Relaxed surfaces of Zr4Au2B (Fd-3m)

Miller indices refer to the conventional cell with roughly a = 12.8 Å. A slab's termination, or an adsorbate's site, needn't be the most stable one. Unless it was free, the lattice is the bulk crystal's, which may come from another functional.

A (110) slab (24 Au, 12 B and 48 Zr atoms), relaxed in PBEsol:
84
Lattice="9.0078 0 0 0 12.739 0 0 0 28.5118" pbc="T T F"
Au 2.252 11.807 7.701
Au 6.756 0.569 7.822
Zr 2.252 1.734 8.036
Zr 5.017 4.833 8.313
Zr 8.495 4.833 8.313
Zr 0.65 8.067 8.389
Zr 3.854 8.067 8.389
Zr 4.535 12.661 9.418
Zr 8.977 12.661 9.418
B 6.756 4.778 9.703
Zr 6.756 2.45 9.822
Au 0.544 2.707 9.764
Au 3.96 2.707 9.764
Zr 2.252 5.512 9.84
B 0.081 6.426 9.787
B 4.423 6.426 9.787
Zr 6.756 7.167 9.777
Au 5.22 9.983 9.789
Au 8.292 9.983 9.789
Zr 2.252 10.279 9.888
Au 2.252 0.438 11.164
Au 6.756 12.274 11.221
Zr 5.123 4.791 11.491
Zr 8.389 4.791 11.491
Zr 0.604 7.97 11.531
Zr 3.9 7.97 11.531
Zr 2.252 3.132 11.992
Zr 6.756 9.59 12.036
B 6.756 3.116 12.064
B 2.252 9.594 12.081
Zr 5.056 1.529 12.493
Zr 8.455 1.529 12.493
Zr 0.557 11.222 12.502
Zr 3.947 11.222 12.502
Au 2.252 5.869 12.694
Au 6.756 6.881 12.657
B 0.003 0.009 14.256
B 4.501 0.009 14.256
Zr 2.252 0.772 14.256
Au 0.659 3.616 14.256
Au 3.845 3.616 14.256
Zr 6.756 3.878 14.256
Zr 4.532 6.37 14.256
Zr 8.98 6.37 14.256
Zr 2.252 8.799 14.256
Au 5.117 9.156 14.256
Au 8.395 9.156 14.256
Zr 6.756 11.984 14.256
Au 2.252 5.869 15.818
Au 6.756 6.881 15.855
Zr 5.056 1.529 16.019
Zr 8.455 1.529 16.019
Zr 0.557 11.222 16.009
Zr 3.947 11.222 16.009
B 6.756 3.116 16.448
B 2.252 9.594 16.431
Zr 2.252 3.132 16.519
Zr 6.756 9.59 16.476
Zr 5.123 4.791 17.021
Zr 8.389 4.791 17.021
Zr 0.604 7.97 16.981
Zr 3.9 7.97 16.981
Au 2.252 0.438 17.348
Au 6.756 12.274 17.291
Zr 2.252 10.279 18.624
Zr 6.756 2.45 18.69
Au 0.544 2.707 18.747
Au 3.96 2.707 18.747
Zr 2.252 5.512 18.671
B 0.081 6.426 18.725
B 4.423 6.426 18.725
Zr 6.756 7.167 18.735
Au 5.22 9.983 18.722
Au 8.292 9.983 18.722
B 6.756 4.778 18.809
Zr 4.535 12.661 19.094
Zr 8.977 12.661 19.094
Zr 0.65 8.067 20.123
Zr 3.854 8.067 20.123
Zr 5.017 4.833 20.198
Zr 8.495 4.833 20.198
Zr 2.252 1.734 20.476
Au 6.756 0.569 20.689
Au 2.252 11.807 20.811

A (110) slab (24 Au, 12 B and 48 Zr atoms), relaxed in PBEsol with the first 28 atoms held:
84
Lattice="9.0078 0 0 0 12.739 0 0 0 26.906" pbc="T T F"
Au 2.252 5.913 12.004
Au 6.756 6.826 12.004
Zr 5.07 1.592 12.084
Zr 8.442 1.592 12.084
Zr 0.566 11.147 12.084
Zr 3.938 11.147 12.084
Zr 2.252 3.185 12.65
B 6.756 3.185 12.65
B 2.252 9.554 12.65
Zr 6.756 9.554 12.65
Zr 5.07 4.777 13.216
Zr 8.442 4.777 13.216
Zr 0.566 7.962 13.216
Zr 3.938 7.962 13.216
Au 2.252 0.457 13.296
Au 6.756 12.282 13.296
Zr 0 0 14.902
Zr 4.504 0 14.902
Zr 6.756 2.392 14.902
Au 0.646 2.728 14.902
Au 3.858 2.728 14.902
Zr 2.252 5.577 14.902
B 0 6.37 14.902
B 4.504 6.37 14.902
Zr 6.756 7.162 14.902
Au 5.15 10.011 14.902
Au 8.362 10.011 14.902
Zr 2.252 10.347 14.902
Au 2.252 0.462 7.595
Au 6.756 12.277 7.595
Zr 5.09 4.687 7.854
Zr 8.421 4.687 7.854
Zr 0.586 8.052 7.854
Zr 3.918 8.052 7.854
Zr 2.252 3.143 8.016
Zr 6.756 9.596 8.016
B 6.756 3.127 8.15
B 2.252 9.612 8.15
Au 2.252 5.869 8.61
Au 6.756 6.87 8.61
Zr 5.02 1.565 8.707
Zr 8.491 1.565 8.707
Zr 0.516 11.174 8.707
Zr 3.988 11.174 8.707
Zr 0 6.37 10.347
Zr 4.504 6.37 10.347
B 0 0 10.386
B 4.504 0 10.386
Zr 2.252 0.822 10.423
Au 0.725 3.624 10.383
Au 3.779 3.624 10.383
Zr 6.756 3.932 10.395
Zr 2.252 8.807 10.395
Au 5.229 9.116 10.383
Au 8.283 9.116 10.383
Zr 6.756 11.917 10.423
Au 2.252 0.455 16.475
Au 6.756 12.284 16.475
Zr 5.073 4.796 16.613
Zr 8.439 4.796 16.613
Zr 0.569 7.943 16.613
Zr 3.935 7.943 16.613
Zr 2.252 3.193 17.144
Zr 6.756 9.546 17.144
B 6.756 3.165 17.155
B 2.252 9.574 17.155
Zr 5.047 1.563 17.72
Zr 8.465 1.563 17.72
Zr 0.543 11.176 17.72
Zr 3.961 11.176 17.72
Au 2.252 5.923 17.857
Au 6.756 6.816 17.857
Zr 6.756 3.861 19.241
Zr 2.252 8.878 19.241
B 0 0 19.34
B 4.504 0 19.34
Zr 2.252 0.929 19.323
Au 0.665 3.629 19.348
Au 3.839 3.629 19.348
Zr 0 6.37 19.321
Zr 4.504 6.37 19.321
Au 5.169 9.11 19.348
Au 8.343 9.11 19.348
Zr 6.756 11.81 19.323

A (311) slab (24 Au, 12 B and 48 Zr atoms), relaxed in PBEsol with the first 35 atoms held:
84
Lattice="9.0078 0 0 -4.5039 14.9378 0 0 0 26.9959" pbc="T T F"
Au -2.252 8.048 11.235
Zr 2.252 11.202 11.341
Zr -3.938 13.068 11.336
Zr -0.566 13.068 11.336
Au 5.15 1.163 11.511
Au 8.362 1.163 11.511
Zr 2.252 1.02 11.814
B 2.252 3.395 12.058
Zr 6.756 3.395 12.058
B 0 10.864 12.058
B 4.504 10.864 12.058
Zr 2.252 5.77 12.301
Au -0.646 5.627 12.605
Au 5.15 5.627 12.605
Zr 0.566 8.66 12.779
Zr 3.938 8.66 12.779
Zr -2.252 10.526 12.774
Au 2.252 13.68 12.88
Zr 0.566 3.228 13.739
Zr 3.938 3.228 13.739
Au -2.252 13.291 13.707
Zr 0 0 13.978
Zr 4.504 0 13.978
Zr -2.252 7.469 13.978
B 2.252 7.469 13.978
Au 6.756 1.647 14.249
Zr 0.566 11.71 14.217
Zr 3.938 11.71 14.217
Au 2.252 1.258 15.076
Zr 6.756 4.412 15.182
Zr 0.566 6.278 15.177
Zr 3.938 6.278 15.177
Au -0.646 9.311 15.352
Au 5.15 9.311 15.352
Zr 2.252 9.168 15.655
Zr 2.252 3.106 7.801
B 0.12 2.58 8.377
B 4.384 2.58 8.377
Zr 2.252 10.349 8.377
Zr -2.252 12.592 8.585
Au 0.593 12.489 8.733
Au 3.911 12.489 8.733
Zr 0.498 0.423 8.958
Zr 4.006 0.423 8.958
Zr 6.756 2.58 8.999
Au 2.252 5.508 9.187
Au 6.756 5.186 10.033
Zr -0.539 10.086 9.996
Zr 5.043 10.086 9.996
Zr -0.002 6.828 10.088
Zr 4.506 6.828 10.088
Zr 2.252 14.252 10.074
B -2.252 14.354 10.072
Au 2.252 8.418 10.294
Zr 0.521 3.583 10.442
Zr 3.983 3.583 10.442
B -2.252 11.519 10.568
B 0.028 4.107 15.884
B 4.476 4.107 15.884
B 2.252 11.549 15.898
Zr -2.252 11.503 16.027
Zr 2.252 13.938 16.132
Zr -0.49 1.929 16.528
Zr 4.994 1.929 16.528
Au -3.806 13.788 16.479
Au -0.697 13.788 16.479
Zr 2.252 3.833 16.662
Au 6.756 6.804 16.766
Au 2.252 6.649 17.54
Zr 0.65 11.454 17.521
Zr 3.853 11.454 17.521
B 6.756 0.848 17.615
Zr 2.252 0.728 17.847
Zr -0.177 8.296 17.821
Zr 4.681 8.296 17.821
Zr -0.416 4.963 17.909
Zr 4.92 4.963 17.909
Au -2.252 10.22 18.411
Au 2.252 9.387 18.59
Zr 0.751 14.742 18.858
Zr 3.753 14.742 18.858
Au 0.642 2.562 19.097
Au 3.862 2.562 19.097
Zr 6.756 2.508 19.175

A (331) slab (32 Au, 16 B and 64 Zr atoms), relaxed in PBEsol with the first 41 atoms held:
112
Lattice="9.0078 0 0 4.5039 19.6321 0 0 0 26.6654" pbc="T T F"
Zr 5.07 15.369 11.492
Zr 8.442 15.369 11.492
Zr 4.504 7.233 11.677
Zr 9.008 7.233 11.677
B 6.756 17.049 11.677
Zr 11.26 17.049 11.677
Zr 5.07 18.729 11.863
Zr 8.442 18.729 11.863
Zr 6.756 4.904 12.226
Zr 3.938 12.269 12.223
Zr 9.574 12.269 12.223
Au 3.858 4.578 12.303
Au 9.654 4.578 12.303
Au 11.26 14.542 12.932
Zr 2.252 1.804 12.957
B 4.504 1.033 13.139
B 9.008 1.033 13.139
Au 6.756 8.046 13.135
Zr 6.756 10.849 13.139
B 11.26 10.849 13.139
Au 6.756 13.653 13.142
Zr 6.756 0.262 13.32
Au 2.252 7.157 13.345
Au 9.654 17.121 13.974
Au 12.866 17.121 13.974
Zr 3.938 9.429 14.055
Zr 9.574 9.429 14.055
Zr 6.756 16.794 14.051
Zr 5.07 2.97 14.414
Zr 8.442 2.97 14.414
Zr 2.252 4.65 14.6
B 6.756 4.65 14.6
Zr 4.504 14.466 14.6
Zr 9.008 14.466 14.6
Zr 5.07 6.329 14.785
Zr 8.442 6.329 14.785
Zr 11.26 12.137 15.149
Zr 5.07 19.502 15.145
Zr 8.442 19.502 15.145
Au 5.15 11.811 15.226
Au 8.362 11.811 15.226
Au 6.756 12.499 7.604
Au 3.957 2.595 8.32
Au 9.555 2.595 8.32
Zr 6.756 2.433 8.37
Zr 5.08 14.63 8.413
Zr 8.432 14.63 8.413
Zr 6.756 9.97 8.603
B 11.26 9.883 8.737
Zr 3.937 8.334 8.8
Zr 9.574 8.334 8.8
Zr 4.548 19.527 8.806
Zr 8.964 19.527 8.806
Zr 3.991 11.538 8.94
Zr 9.521 11.538 8.94
Au 9.725 16.904 9.336
Au 12.794 16.904 9.336
Zr 6.756 17.265 9.443
Zr 5.134 5.053 9.472
Zr 8.378 5.053 9.472
Au 6.756 7.419 9.837
Au 2.252 6.463 10.041
Zr 11.26 14.229 10.01
Au 2.252 0.826 10.149
Zr 2.252 3.728 10.145
B 4.489 13.427 10.224
B 9.022 13.427 10.224
B 6.756 3.613 10.257
Au 11.26 19.49 10.308
Zr 6.756 12.671 10.457
Au 5.223 9.908 11.026
Au 8.289 9.908 11.026
Zr 5.055 2.138 11.121
Zr 8.457 2.138 11.121
Zr 2.252 9.613 11.118
Au 2.252 2.129 15.869
Zr 6.756 9.002 15.869
Au 11.26 15.265 16.022
Zr 11.26 18.124 16.027
B 4.436 8.315 16.063
B 9.076 8.315 16.063
B 6.756 18.064 16.055
Au 6.756 1.347 16.167
Zr 2.252 7.46 16.235
Au 6.756 14.278 16.181
B 6.756 6.672 16.513
Zr 6.756 4.403 16.86
Au 3.91 4.629 16.886
Au 9.602 4.629 16.886
Zr 5.033 16.613 16.931
Zr 8.479 16.613 16.931
Zr 3.907 10.162 17.387
Zr 9.604 10.162 17.387
B 11.26 11.833 17.523
Zr 4.409 2.021 17.615
Zr 9.103 2.021 17.615
Zr 6.756 11.838 17.621
Zr 3.958 13.537 17.652
Zr 9.554 13.537 17.652
Zr 5.001 7.129 17.923
Zr 8.511 7.129 17.923
Zr 6.756 19.198 17.971
Au 9.68 18.988 18.069
Au 12.84 18.988 18.069
Au 6.756 9.327 18.672
Zr 11.26 16.376 18.674
Zr 2.252 5.104 18.871
Au 2.252 7.911 18.888
Zr 6.756 14.711 18.933
B 4.465 15.447 18.854
B 9.047 15.447 18.854
Au 2.252 2.286 19.388

A (111) slab (16 Au, 8 B and 32 Zr atoms), relaxed in PBEsol with the first 21 atoms held:
56
Lattice="9.0078 0 0 -4.5039 7.801 0 0 0 28.6624" pbc="T T F"
Zr -2.252 4.554 11.635
Zr -3.938 7.474 11.635
Zr -0.566 7.474 11.635
Au -0.646 2.227 13.28
Au 5.15 2.227 13.28
Au 2.252 7.247 13.28
Zr 2.252 1.953 13.474
Zr 0.566 4.874 13.474
Zr 3.938 4.874 13.474
Au -2.252 6.501 13.808
Zr 0 0 14.855
Zr 4.504 0 14.855
Zr -2.252 3.901 14.855
B 2.252 3.901 14.855
Au 6.756 1.3 15.902
Zr 0.566 2.927 16.236
Zr 3.938 2.927 16.236
Zr 2.252 5.848 16.236
Au 2.252 0.554 16.43
Au -0.646 5.574 16.43
Au 5.15 5.574 16.43
Zr 0.031 2.618 7.626
Zr 4.473 2.618 7.626
Zr 2.252 6.465 7.626
B -2.252 6.501 7.864
Au 2.252 3.901 8.385
Zr 2.252 0.711 8.931
Zr -0.51 5.495 8.931
Zr 5.014 5.495 8.931
Au 5.154 0.375 9.035
Au 8.358 0.375 9.035
Au 6.756 3.15 9.035
Zr 0.569 2.929 10.687
Zr 3.935 2.929 10.687
Zr 2.252 5.844 10.687
B 2.252 1.274 11.18
Zr 6.756 1.3 11.151
B -0.022 5.214 11.18
B 4.526 5.214 11.18
Zr 5.086 0.336 18.096
Zr 8.426 0.336 18.096
Zr 6.756 3.228 18.096
B 0.021 2.612 18.532
B 4.483 2.612 18.532
B 2.252 6.477 18.532
Zr -2.252 6.501 18.567
Zr 2.252 1.945 19.009
Zr 0.559 4.878 19.009
Zr 3.945 4.878 19.009
Au -2.252 4.595 20.58
Au -3.903 7.454 20.58
Au -0.601 7.454 20.58
Zr -0.407 2.365 20.684
Zr 4.911 2.365 20.684
Zr 2.252 6.971 20.684
Au 2.252 3.901 21.089

A (211) slab (32 Au, 16 B and 64 Zr atoms), relaxed in PBEsol with the first 50 atoms held:
112
Lattice="9.0078 0 0 0 22.0646 0 0 0 25.4014" pbc="T T F"
Zr 6.756 4.135 10.754
Au 6.756 13.135 10.846
Zr 6.756 20.683 10.754
Au 0.646 20.49 11.027
Au 3.858 20.49 11.027
Zr 0.566 5.974 11.074
Zr 3.938 5.974 11.074
Zr 0.566 11.49 11.074
Zr 3.938 11.49 11.074
B 0 3.677 11.401
B 4.504 3.677 11.401
Zr 0 14.71 11.401
Zr 4.504 14.71 11.401
Zr 5.07 1.381 11.727
Zr 8.442 1.381 11.727
Zr 5.07 17.93 11.727
Zr 8.442 17.93 11.727
Au 5.15 8.93 11.774
Au 8.362 8.93 11.774
Zr 2.252 3.22 12.047
Zr 2.252 8.736 12.047
Au 2.252 16.285 11.955
Zr 2.252 0 12.701
B 6.756 0 12.701
Au 6.756 6.308 12.701
B 2.252 11.032 12.701
Zr 6.756 11.032 12.701
Au 6.756 15.757 12.701
Au 2.252 5.78 13.447
Zr 2.252 13.328 13.354
Zr 2.252 18.845 13.354
Au 5.15 13.135 13.628
Au 8.362 13.135 13.628
Zr 5.07 4.135 13.674
Zr 8.442 4.135 13.674
Zr 5.07 20.683 13.674
Zr 8.442 20.683 13.674
Zr 0 7.355 14.001
Zr 4.504 7.355 14.001
B 0 18.387 14.001
B 4.504 18.387 14.001
Zr 0.566 10.575 14.327
Zr 3.938 10.575 14.327
Zr 0.566 16.091 14.327
Zr 3.938 16.091 14.327
Au 0.646 1.575 14.374
Au 3.858 1.575 14.374
Zr 6.756 1.381 14.648
Au 6.756 8.93 14.555
Zr 6.756 17.93 14.648
Zr 6.756 3.718 7.727
Au 2.252 20.13 7.914
Au 6.756 20.889 7.857
Zr 2.252 5.971 8.325
Zr 2.252 11.137 8.295
Au 5.072 5.788 8.488
Au 8.44 5.788 8.488
Zr 4.538 13.331 8.492
Zr 8.974 13.331 8.492
Zr 5.094 18.673 8.575
Zr 8.417 18.673 8.575
B 6.756 13.42 8.69
B 0.032 10.986 8.79
B 4.472 10.986 8.79
Zr 0.148 21.939 8.776
Zr 4.356 21.939 8.776
Au 6.756 1.45 9.24
Zr 0.545 8.674 9.15
Zr 3.959 8.674 9.15
Au 0.726 16.197 9.171
Au 3.778 16.197 9.171
Zr 0.469 3.208 9.253
Zr 4.035 3.208 9.253
Zr 6.756 10.867 9.3
Zr 6.756 15.887 9.44
Au 2.252 1.126 10.049
Zr 6.756 7.421 9.987
Au 2.252 13.693 10.046
Zr 2.252 18.421 10.038
B 2.252 7.344 10.105
B 6.756 18.283 10.075
Au 2.252 8.397 15.223
B 6.756 3.705 15.318
B 2.252 14.608 15.334
Zr 2.252 3.78 15.356
Zr 6.756 14.693 15.355
B 2.252 17.527 15.356
Au 2.252 21.041 15.395
Zr 6.756 5.983 15.852
Zr 6.756 11.493 15.959
Au 6.756 20.482 16.002
Zr 0.498 18.787 16.164
Zr 4.006 18.787 16.164
Zr 0.551 13.313 16.26
Zr 3.953 13.313 16.26
Au 0.59 5.852 16.377
Au 3.914 5.852 16.377
B 4.511 11.036 16.603
B 9.001 11.036 16.603
Zr 4.533 22.059 16.609
Zr 8.978 22.059 16.609
Zr 5.041 3.283 16.784
Zr 8.47 3.283 16.784
Zr 4.948 8.789 16.776
Zr 8.564 8.789 16.776
Au 2.252 1.574 16.909
Au 5.178 16.225 16.944
Au 8.333 16.225 16.944
Zr 2.252 16.038 17.051
Zr 2.252 10.618 17.161
Au 6.756 1.237 17.678
Zr 2.252 7.542 17.773

A (111) slab (32 Au, 16 B and 64 Zr atoms), relaxed in PBEsol with the first 36 atoms held:
112
Lattice="9.0078 0 0 0 15.602 0 0 0 29.7097" pbc="T T F"
Au 0.646 2.227 13.28
Au 3.858 2.227 13.28
Au 6.756 7.247 13.28
Au 5.15 10.028 13.28
Au 8.362 10.028 13.28
Au 2.252 15.048 13.28
Zr 6.756 1.953 13.474
Zr 5.07 4.874 13.474
Zr 8.442 4.874 13.474
Zr 2.252 9.754 13.474
Zr 0.566 12.675 13.474
Zr 3.938 12.675 13.474
Au 2.252 6.501 13.808
Au 6.756 14.302 13.808
Zr 0 0 14.855
Zr 4.504 0 14.855
Zr 2.252 3.901 14.855
B 6.756 3.901 14.855
Zr 0 7.801 14.855
Zr 4.504 7.801 14.855
B 2.252 11.702 14.855
Zr 6.756 11.702 14.855
Au 2.252 1.3 15.902
Au 6.756 9.101 15.902
Zr 5.07 2.927 16.236
Zr 8.442 2.927 16.236
Zr 6.756 5.848 16.236
Zr 0.566 10.728 16.236
Zr 3.938 10.728 16.236
Zr 2.252 13.649 16.236
Au 6.756 0.554 16.43
Au 0.646 5.574 16.43
Au 3.858 5.574 16.43
Au 2.252 8.355 16.43
Au 5.15 13.375 16.43
Au 8.362 13.375 16.43
Zr 6.756 6.435 7.653
Zr 0.006 10.407 7.664
Zr 4.497 10.407 7.664
Au 2.252 11.64 8.514
Au 6.756 3.837 8.607
Zr 6.756 0.856 9
Zr 0.552 5.445 9.016
Zr 3.952 5.445 9.016
Au 5.175 8.155 8.96
Au 8.337 8.155 8.96
Zr 2.252 8.469 9.001
Au 6.756 11.134 8.987
Zr 4.899 13.314 8.99
Zr 8.613 13.314 8.99
Au 0.633 0.395 9.12
Au 3.871 0.395 9.12
Au 2.252 3.02 9.089
B 2.252 6.488 10.138
Zr 5.055 2.903 10.678
Zr 8.457 2.903 10.678
Zr 6.756 5.824 10.7
Zr 0.564 10.746 10.731
Zr 3.94 10.746 10.731
Zr 2.252 13.645 10.658
Zr 6.756 9.121 11.114
Zr 2.252 1.286 11.174
B 6.756 1.323 11.181
B 4.551 5.133 11.186
B 8.96 5.133 11.186
B 2.252 9.154 11.201
B 0.013 13.032 11.173
B 4.491 13.032 11.173
Zr 2.252 4.576 11.628
Zr 0.584 7.445 11.601
Zr 3.92 7.445 11.601
Zr 6.756 12.392 11.615
Zr 5.082 15.291 11.624
Zr 8.429 15.291 11.624
Zr 0.558 0.362 18.058
Zr 3.946 0.362 18.058
Zr 2.252 3.246 18.084
Zr 5.11 8.144 18.101
Zr 8.401 8.144 18.101
Zr 6.756 11.007 18.11
B 4.517 2.622 18.535
B 8.995 2.622 18.535
B 6.756 6.404 18.537
B 0.043 10.435 18.52
B 4.461 10.435 18.52
B 2.252 14.339 18.512
Zr 2.252 6.521 18.558
Zr 6.756 14.262 18.584
Zr 6.756 1.908 19.021
Zr 5.057 4.876 19.019
Zr 8.455 4.876 19.019
Zr 2.252 9.796 18.962
Zr 0.594 12.685 18.993
Zr 3.91 12.685 18.993
B 6.756 9.089 19.578
Au 2.252 4.638 20.607
Au 0.599 7.29 20.648
Au 3.905 7.29 20.648
Au 5.113 15.361 20.614
Au 8.399 15.361 20.614
Zr 0.457 2.365 20.698
Zr 4.047 2.365 20.698
Zr 6.756 7.112 20.726
Zr 5.034 10.097 20.733
Zr 8.478 10.097 20.733
Zr 2.252 14.909 20.69
Au 6.756 12.486 20.767
Au 6.756 3.846 21.091
Au 2.252 11.686 21.288
Zr 2.252 9.073 21.942
Zr 0.067 13.055 22.028
Zr 4.437 13.055 22.028
